Relaxed crystal structures

Gd3GaO (Pm-3m), relaxed in r2SCAN+rVV10:
{"group": "Pm-3m", "cell": {"a": 4.734}, "sites": [["Gd", "3c", 0, 0.5, 0.5], ["Ga", "1a", 0, 0, 0], ["O", "1b", 0.5, 0.5, 0.5]]}

Eu3HgO (Pm-3m), relaxed in r2SCAN+rVV10:
{"group": "Pm-3m", "cell": {"a": 4.966}, "sites": [["Eu", "3c", 0, 0.5, 0.5], ["Hg", "1a", 0, 0, 0], ["O", "1b", 0.5, 0.5, 0.5]]}

EuPd3B (Pm-3m), relaxed in r2SCAN+rVV10:
{"group": "Pm-3m", "cell": {"a": 4.317}, "sites": [["Eu", "1a", 0, 0, 0], ["Pd", "3c", 0, 0.5, 0.5], ["B", "1b", 0.5, 0.5, 0.5]]}

Eu3InO (Pm-3m), relaxed in r2SCAN+rVV10:
{"group": "Pm-3m", "cell": {"a": 4.996}, "sites": [["Eu", "3c", 0, 0.5, 0.5], ["In", "1a", 0, 0, 0], ["O", "1b", 0.5, 0.5, 0.5]]}

Gd3SnO (Pm-3m), relaxed in r2SCAN+rVV10:
{"group": "Pm-3m", "cell": {"a": 4.813}, "sites": [["Gd", "3c", 0, 0.5, 0.5], ["Sn", "1a", 0, 0, 0], ["O", "1b", 0.5, 0.5, 0.5]]}

Gd3InO (Pm-3m), relaxed in r2SCAN+rVV10:
{"group": "Pm-3m", "cell": {"a": 4.812}, "sites": [["Gd", "3c", 0, 0.5, 0.5], ["In", "1a", 0, 0, 0], ["O", "1b", 0.5, 0.5, 0.5]]}

Sr3HgO (Pm-3m), relaxed in r2SCAN+rVV10:
{"group": "Pm-3m", "cell": {"a": 5.129}, "sites": [["Sr", "3c", 0, 0.5, 0.5], ["Hg", "1a", 0, 0, 0], ["O", "1b", 0.5, 0.5, 0.5]]}
